Relaxed structures from a DFT study of interstitial H near the interface of HfO2/SiO2 on Si(001)

They can include metastable forms and reference structures, such as a clean host or a free molecule. Learned potentials proposed many of the starting structures, and made any amorphous part.

A periodic cell (H9Hf66O260Si244, net moment 1 μB), relaxed in HSE06:
579
Lattice="10.8885 10.8885 0 -10.8885 10.8885 0 1.0762 -0.3654 37.9438" pbc="T T T"
O -2.552 8.099 0.208
O -8.019 13.601 0.153
O 2.869 13.601 0.152
O -2.552 18.986 0.209
Si -1.412 9.254 0.263
Si -6.844 14.726 0.289
Si 4.045 14.726 0.286
Si -1.412 20.142 0.263
Si 1.609 1.716 0.418
Si 2.02 7.041 0.371
Si -6.768 9.376 0.422
Si 4.122 9.375 0.422
Si 1.61 12.604 0.418
Si 2.019 17.929 0.369
Si -3.672 6.961 0.494
Si -3.673 17.85 0.497
Si -1.695 3.557 0.611
Si -3.37 12.671 0.579
Si 7.52 12.67 0.572
Si -1.697 14.448 0.618
Si 0.259 8.135 1.541
Si 0.259 19.023 1.541
Si -8.045 10.929 1.615
Si 2.844 10.928 1.615
Si 3.038 5.448 1.714
Si -5.239 8.18 1.743
Si 5.649 8.181 1.746
Si -2.393 10.89 1.713
Si 8.495 10.89 1.711
Si -5.204 13.657 1.66
Si 5.687 13.653 1.653
Si 3.039 16.336 1.712
Si -2.56 5.371 1.79
Si -2.565 16.261 1.798
Si 0.115 2.749 1.852
Si 0.116 13.637 1.853
Si -1.085 6.778 2.986
Si -9.345 9.52 2.989
Si 1.544 9.52 2.99
Si -3.841 9.556 3.042
Si 7.048 9.558 3.043
Si -6.604 12.252 2.973
Si 4.287 12.252 2.97
Si -1.086 17.669 2.989
Si -3.945 4.091 3.142
Si 1.573 4.144 3.063
Si -6.532 6.786 3.117
Si 4.355 6.787 3.12
Si 1.575 15.033 3.062
Si -1.091 1.277 3.184
Si -1.09 12.166 3.186
Si -3.95 14.983 3.154
Si -2.526 2.693 4.424
Si 0.226 5.474 4.432
Si -2.468 8.146 4.359
Si -7.963 8.177 4.373
Si 2.925 8.177 4.377
Si -5.246 10.901 4.375
Si 5.644 10.902 4.376
Si -7.948 13.613 4.369
Si -2.526 13.582 4.427
Si 2.945 13.613 4.366
Si 0.228 16.364 4.431
Si -2.468 19.039 4.361
Si -5.225 5.447 4.514
Si -10.617 10.821 4.484
Si 0.274 10.82 4.484
Si -5.233 16.342 4.529
Si -6.59 9.527 5.747
Si 4.299 9.529 5.75
Si -1.143 4.074 5.761
Si 4.264 4.066 5.791
Si -3.815 6.809 5.783
Si 1.581 6.831 5.768
Si -1.136 9.48 5.779
Si -9.27 12.243 5.775
Si -3.893 12.237 5.767
Si 1.624 12.243 5.772
Si 6.997 12.239 5.768
Si -1.141 14.965 5.76
Si 4.277 14.953 5.782
Si -3.816 17.71 5.792
Si 1.583 17.721 5.766
Si -1.137 20.372 5.782
Si 0.225 2.71 7.118
Si 2.922 5.457 7.12
Si -5.214 8.162 7.108
Si 5.676 8.178 7.123
Si -7.925 10.89 7.146
Si -2.509 10.868 7.092
Si 2.967 10.891 7.149
Si 8.379 10.874 7.097
Si -5.24 13.601 7.124
Si 0.232 13.601 7.111
Si 5.652 13.602 7.128
Si -2.481 16.323 7.149
Si 2.94 16.348 7.105
Si -2.483 5.429 7.152
Si 0.219 8.143 7.152
Si 0.221 19.034 7.151
Si 1.599 14.987 8.448
Si -1.158 1.345 8.464
Si -3.875 4.063 8.488
Si 1.573 4.098 8.471
Si -6.58 6.795 8.474
Si -1.131 6.788 8.521
Si 4.307 6.796 8.472
Si -9.305 9.514 8.486
Si -3.844 9.51 8.46
Si 1.583 9.515 8.483
Si 7.043 9.537 8.481
Si -6.56 12.248 8.506
Si -1.155 12.234 8.45
Si 4.33 12.251 8.513
Si -3.875 14.954 8.476
Si -1.127 17.68 8.519
Si 2.965 2.769 9.818
Si -5.229 5.43 9.844
Si 5.66 5.43 9.838
Si -7.924 8.166 9.845
Si 2.964 8.166 9.841
Si -5.178 10.864 9.819
Si 0.181 10.855 9.812
Si 11.071 10.853 9.82
Si -2.524 13.578 9.825
Si 8.361 13.574 9.847
Si 2.966 13.659 9.82
Si 0.258 16.313 9.834
Si 0.224 5.423 9.868
Si -2.511 8.159 9.858
Si 8.381 8.17 9.855
Si 5.711 10.894 9.856
Si 1.576 1.367 11.06
Si 1.569 12.259 11.056
Si -1.155 14.959 11.127
Si -1.19 4.07 11.18
Si 4.327 4.093 11.249
Si -3.893 6.803 11.2
Si 1.598 6.803 11.198
Si 6.992 6.815 11.185
Si -6.52 9.522 11.178
Si -1.172 9.522 11.245
Si 4.365 9.518 11.181
Si -3.843 12.191 11.22
Si 1.598 17.693 11.2
Si 9.718 9.521 11.255
Si 7.041 12.222 11.283
Si 4.327 14.98 11.254
Si 0.185 2.641 12.419
Si -7.899 10.97 12.389
Si 2.98 10.966 12.382
Si 0.173 13.527 12.416
Si -2.471 16.371 12.463
Si -2.541 5.451 12.55
Si 2.971 5.499 12.595
Si -5.203 8.165 12.615
Si 0.23 8.156 12.556
Si 5.683 8.162 12.617
Si -5.198 13.545 12.562
Si 5.687 13.605 12.639
Si 2.975 16.39 12.591
Si 0.234 19.048 12.57
Si -2.55 10.831 12.678
Si 8.343 10.82 12.701
Si 1.537 4.032 13.698
Si -9.209 9.605 13.726
Si 1.675 9.595 13.713
Si -3.602 14.783 13.689
Si 1.539 14.912 13.682
Si -1.153 6.805 13.907
Si -6.586 12.201 13.921
Si -1.076 12.164 13.916
Si 4.288 12.196 13.914
Si 9.794 12.205 13.915
Si -1.147 17.68 13.914
Si -6.636 6.915 14.037
Si 4.208 6.96 14.027
Si 7.018 15.006 13.999
Si 6.997 9.437 14.145
Si -3.88 9.463 14.128
Si 0.047 5.171 15.05
Si 0.055 16.04 15.047
Si 0.584 0.2 15.143
Si 2.652 2.532 15.064
Si 0.579 11.043 15.136
Si 2.621 13.393 15.051
H -5.05 15.357 15.111
Si -2.165 2.964 15.167
Si -7.61 8.774 15.21
Si 3.266 8.801 15.202
Si -5.78 10.39 15.217
Si 5.103 10.396 15.215
Si -2.113 13.803 15.164
Si -5.032 5.756 15.294
Si -2.646 7.832 15.441
Si 8.194 7.756 15.438
Si 5.604 5.89 15.535
O 1.597 1.4 15.588
O -1.047 4.075 15.648
O 1.576 12.257 15.579
O 7.059 6.603 15.67
O -3.822 6.751 15.75
O -1.027 14.938 15.656
H 0.83 5.796 16.137
H 0.836 16.671 16.133
O 3.068 3.355 16.41
O 3.019 14.214 16.394
O 0.317 10.238 16.541
O -2.805 13.14 16.487
O 8.151 13.095 16.495
O 0.323 21.162 16.543
H -5.492 10.815 16.616
H 5.387 10.82 16.615
O 2.499 8.671 16.676
O 5.125 16.269 16.7
O 2.485 19.552 16.677
O -1.973 8.095 16.923
O -2.057 18.932 16.936
O 4.96 5.827 17.026
Si 1.287 9.367 17.524
Si 1.275 20.264 17.518
O -4.477 14.62 17.776
Si 2.556 14.279 17.941
O 6.444 14.414 17.919
Si 2.571 3.387 17.953
O -0.856 5.922 17.974
Si 7.843 13.606 17.998
Si -3.128 13.72 17.963
O -0.852 16.826 17.973
O 1.049 3.981 18.064
O 1.031 14.869 18.07
Si 5.294 15.529 18.115
Si 5.24 4.769 18.212
Si -1.099 7.511 18.17
O 0.339 8.247 18.203
Si -1.133 18.404 18.175
O 0.292 19.166 18.177
O -1.688 3.49 18.477
O -8.245 12.783 18.541
O -1.738 14.426 18.456
Si -0.405 4.502 18.631
O 2.647 12.802 18.562
O 3.796 15.112 18.609
Si -0.425 15.399 18.625
O 3.786 4.205 18.677
O -8.941 10.259 18.696
O 1.946 10.275 18.689
O 7.469 12.377 18.951
O -3.578 12.553 18.974
O -4.966 5.574 19.28
O 5.914 5.569 19.429
Si -8.843 11.656 19.515
Si 2.045 11.664 19.519
O -1.882 7.757 19.598
O -1.884 18.648 19.623
O 0.543 1.277 19.884
O 0.548 12.176 19.899
O 6.653 10.082 19.983
O -4.262 10.166 19.957
O -0.192 4.742 20.202
Si -3.422 11.546 20.224
O -0.216 15.632 20.198
Si 7.52 11.442 20.252
O -1.82 11.268 20.369
O 9.111 11.154 20.463
Si -4.523 5.216 20.798
O -7.977 11.511 20.864
O 2.914 11.499 20.865
Si -4.521 16.072 20.922
Si -0.543 11.965 21.043
Si -0.512 1.047 21.058
O -3.081 4.567 21.088
Si -1.695 8.007 21.193
O -3.08 15.422 21.168
Si -1.701 18.896 21.221
Hf 5.987 8.811 21.315
Hf -4.895 8.851 21.27
O 5.267 15.079 21.439
O -4.527 6.695 21.486
O -5.623 15.036 21.528
O 6.362 6.672 21.586
O -0.526 8.965 21.56
O 7.051 12.117 21.633
O -3.852 12.164 21.643
O -0.533 19.849 21.605
O 3.25 5.784 21.692
O 3.247 16.683 21.668
Hf -1.187 4.486 21.821
Hf -1.172 15.389 21.841
O -0.866 2.433 21.897
O -6.729 8.265 21.883
O 4.14 8.254 21.894
O -0.864 13.344 21.904
O -3.041 8.592 22
O 7.847 8.584 22.044
O -1.579 6.603 22.056
O -1.585 17.491 22.079
O 1.563 18.629 22.142
O 2.813 3.183 22.202
Si 3.86 4.391 22.24
O 1.545 7.725 22.157
O 2.844 14.069 22.178
Si 3.878 15.292 22.199
O 0.147 0.299 22.338
O 0.062 11.181 22.329
Si 3.005 7.215 22.385
Si 3.021 18.113 22.369
O -5.467 10.286 22.573
O 5.401 10.282 22.582
Hf -7.777 11.954 22.783
Hf 3.128 11.952 22.774
Hf 0.675 9.263 23.113
Hf 0.693 20.144 23.126
O 0.372 4.831 23.151
O 0.388 15.733 23.159
Hf -3.325 6.662 23.306
O -8.3 9.987 23.281
O 2.566 9.992 23.275
Hf -3.309 17.561 23.366
Hf -4.326 11.777 23.527
Hf 6.569 11.762 23.527
O -6.024 12.852 23.582
O 4.882 12.852 23.578
O 1.565 1.839 23.74
O 1.561 12.728 23.697
O -4.429 5.04 23.822
O 3.814 4.629 23.889
O -2.049 4.895 23.936
O 3.828 15.523 23.852
O -4.425 15.932 23.852
Hf -0.468 1.563 23.955
O -5.011 7.635 24.049
Hf -0.473 12.455 23.951
O -2.498 12.903 24.01
O 8.392 12.901 23.999
O -2.038 15.791 23.975
O 3.348 18.13 24.041
O 3.336 7.243 24.056
O 5.871 7.645 24.081
Hf -6.445 9.22 24.12
Hf 4.427 9.224 24.136
Hf 1.814 3.853 24.195
Hf 1.835 14.739 24.176
Hf -0.482 6.066 24.722
O 0.556 7.861 24.653
O -0.255 10.636 24.736
O 10.623 10.632 24.737
O 0.577 18.738 24.658
O -2.18 7.466 24.772
Hf -0.464 16.946 24.753
O -2.152 18.369 24.811
O -4.681 10.188 24.894
O 6.209 10.185 24.898
Hf 5.032 5.95 25.012
Hf -3.4 14.527 25.031
Hf 7.489 14.526 25.014
Hf 5.036 16.835 24.991
O -7.192 11.248 25.073
O 3.7 11.239 25.064
O 0.095 3.086 25.269
O 0.11 13.978 25.258
O 1.353 5.515 25.46
O -4.332 12.599 25.53
O 6.568 12.592 25.53
O 1.375 16.393 25.467
Hf -6.368 13.106 25.713
Hf 4.531 13.1 25.709
O 2.693 3.029 25.907
O 2.704 13.91 25.885
O 5.574 14.92 25.927
Hf 2.137 7.344 26.012
O -7.183 8.8 26.021
O 3.694 8.8 26.033
O -5.316 14.925 25.952
Hf 2.157 18.229 26.012
O -4.2 6.29 26.333
O 6.694 6.291 26.345
O 3.736 6.057 26.518
O -2.291 9.791 26.517
O 8.6 9.791 26.536
O 3.752 16.94 26.511
O -1.12 6.023 26.599
O -1.102 16.906 26.627
Hf -2.6 7.603 26.776
Hf 8.295 7.607 26.806
Hf 10.522 10.448 26.793
Hf -0.372 10.451 26.788
Hf -4.075 10.667 26.756
Hf 6.816 10.666 26.759
O 1.447 0.791 26.862
O -2.914 3.776 26.911
O 1.268 9.144 26.875
Hf -7.876 10.492 26.911
Hf 3.009 10.494 26.916
O 1.447 11.684 26.86
O -2.911 14.665 26.924
O 1.274 20.027 26.874
O -0.969 12.368 27.042
O -0.968 1.474 27.052
Hf 0.926 2.728 27.172
Hf 0.927 13.621 27.159
O 4.684 11.804 27.346
O -6.206 11.81 27.35
O -4.392 8.846 27.563
O 6.497 8.844 27.568
Hf -4.386 4.939 27.9
Hf -4.387 15.826 27.914
O -0.926 7.955 28.017
O -0.923 18.843 28.038
O 1.924 6.922 28.07
O 1.941 17.811 28.069
O -0.515 3.936 28.203
O -3.636 12.048 28.184
O 7.25 12.05 28.185
O -0.509 14.818 28.211
O 2.229 3.81 28.327
O 2.236 14.69 28.317
Hf -2.023 13.403 28.387
Hf 8.861 13.408 28.382
Hf 3.365 5.494 28.499
O -2.873 6.195 28.548
O -5.991 14.59 28.486
O 4.902 14.586 28.466
Hf 3.371 16.375 28.493
O -2.87 17.08 28.563
Hf -0.941 5.881 28.742
O -5.679 6.416 28.85
Hf -0.938 16.761 28.76
O 5.206 6.419 28.852
O -8.119 9.734 28.874
O 2.762 9.737 28.876
O -0.278 10.349 28.87
O 10.622 10.346 28.872
Hf 0.819 8.532 28.976
Hf 0.83 19.416 28.979
Hf -5.301 12.786 29.208
Hf 5.587 12.789 29.206
O 0.918 1.889 29.362
Hf -5.124 8.354 29.394
Hf 5.76 8.356 29.397
O 0.913 12.775 29.363
O -3.597 14.37 29.418
O 7.29 14.375 29.413
O -5.491 10.504 29.652
O 5.394 10.504 29.652
O -7.166 12.413 29.904
O 3.721 12.414 29.899
O 0.162 6.957 30.111
O 0.18 17.838 30.115
Hf 2.354 2.991 30.206
Hf 2.348 13.877 30.203
O -1.629 12.773 30.274
O 9.262 12.774 30.267
O 2.887 5.127 30.383
O -3.516 8.234 30.381
O 7.371 8.234 30.38
O 2.889 16.008 30.376
Hf -7.287 10.383 30.526
Hf 3.598 10.385 30.527
Hf -0.003 11.39 30.585
Hf 10.889 11.391 30.583
O -1.349 4.657 30.766
O -1.348 15.546 30.771
O -6.476 8.501 30.9
O 4.408 8.503 30.902
O 0.898 9.374 30.883
O 0.904 20.261 30.885
O 5.852 13.391 31.246
O -5.035 13.389 31.251
Hf -2.964 14.14 31.407
Hf 7.925 14.143 31.401
O 1.938 0.86 31.608
O 1.938 11.749 31.607
O 1.064 3.698 31.67
O 1.064 14.588 31.67
Si -3.176 8.422 31.946
Si 7.715 8.422 31.944
Si -0.305 4.505 31.977
Si -0.304 15.394 31.982
O 3.514 3.404 32.062
O -3.817 4.933 32.095
Hf 0.271 7.876 32.141
O 3.512 14.29 32.061
O -3.817 15.821 32.097
Hf 0.275 18.764 32.142
O -1.718 7.86 32.199
O -1.714 18.749 32.193
O 2.4 7.227 32.263
O -3.423 9.966 32.33
O 7.467 9.966 32.326
O -1.01 10.996 32.28
O 9.88 10.997 32.276
O 2.403 18.114 32.26
Hf 2.517 5.201 32.464
Si -6.062 13.495 32.517
Si 4.826 13.494 32.514
Hf 2.52 16.089 32.461
O 0.355 5.825 32.615
O -3.07 12.608 32.643
O 7.819 12.609 32.636
O 0.356 16.713 32.621
O -7.68 9.851 32.701
O 3.204 9.852 32.702
O -4.378 7.601 32.764
O 6.514 7.602 32.764
Si -2.476 11.148 32.934
Si 8.414 11.149 32.928
O -6.646 12.018 32.881
O 4.242 12.016 32.877
O 4.736 5.969 32.955
Hf -6.828 7.967 32.963
Hf 4.057 7.968 32.965
Si -8.153 11.371 32.996
Si 2.734 11.373 32.996
O 4.736 16.854 32.952
O -1.104 3.599 33.094
Si -4.505 5.952 33.103
Si 6.383 5.954 33.105
O -1.103 14.487 33.097
O 0.296 8.716 33.936
O -5.46 14.197 33.857
O 5.428 14.195 33.854
O 0.297 19.605 33.936
O 1.918 0.786 34.317
O 1.916 11.677 34.316
O 2.444 5.22 34.422
O 2.446 16.107 34.42
O -3.697 5.849 34.515
O 8.271 10.964 34.55
O -3.697 16.739 34.517
O -2.619 10.963 34.555
Si -0.895 3.439 34.751
O 3.42 7.635 34.822
Si -0.895 14.328 34.755
O 3.422 18.522 34.819
O 0.628 2.884 35.1
O 0.628 13.773 35.104
O 3.489 2.524 35.343
O -1.256 4.908 35.304
O -1.624 7.459 35.255
O -2.085 13.393 35.275
O 3.49 13.412 35.342
O 8.803 13.394 35.271
O -1.257 15.797 35.307
O -1.623 18.347 35.255
Si 2.45 6.469 35.443
Si -0.132 8.137 35.369
Si -5.775 13.674 35.384
Si 5.114 13.673 35.381
Si 2.452 17.356 35.44
Si -0.131 19.024 35.368
Si 1.959 1.947 35.457
Si -2.402 6.06 35.484
O -4.681 12.458 35.522
O 6.209 12.457 35.52
Si 1.959 12.836 35.458
Si -2.403 16.949 35.487
Si -3.069 12.133 35.571
Si 7.82 12.132 35.566
O 0.945 6.991 35.733
O 0.946 17.878 35.73
O -0.082 9.214 36.613
O -5.449 14.674 36.63
O 5.439 14.673 36.628
O -0.08 20.1 36.614
O 1.878 1.246 36.913
O 2.876 5.9 36.904
O 1.879 12.134 36.914
O 2.877 16.788 36.902
O -3.027 5.998 36.98
O -3.027 16.887 36.983
O -2.737 11.675 37.072
O 8.156 11.671 37.066
H -0.138 3.613 37.225
H -5.046 9.581 37.154
H 5.845 9.58 37.155
H -0.145 14.506 37.231
O -6.776 7.881 37.896
O 4.114 7.879 37.896
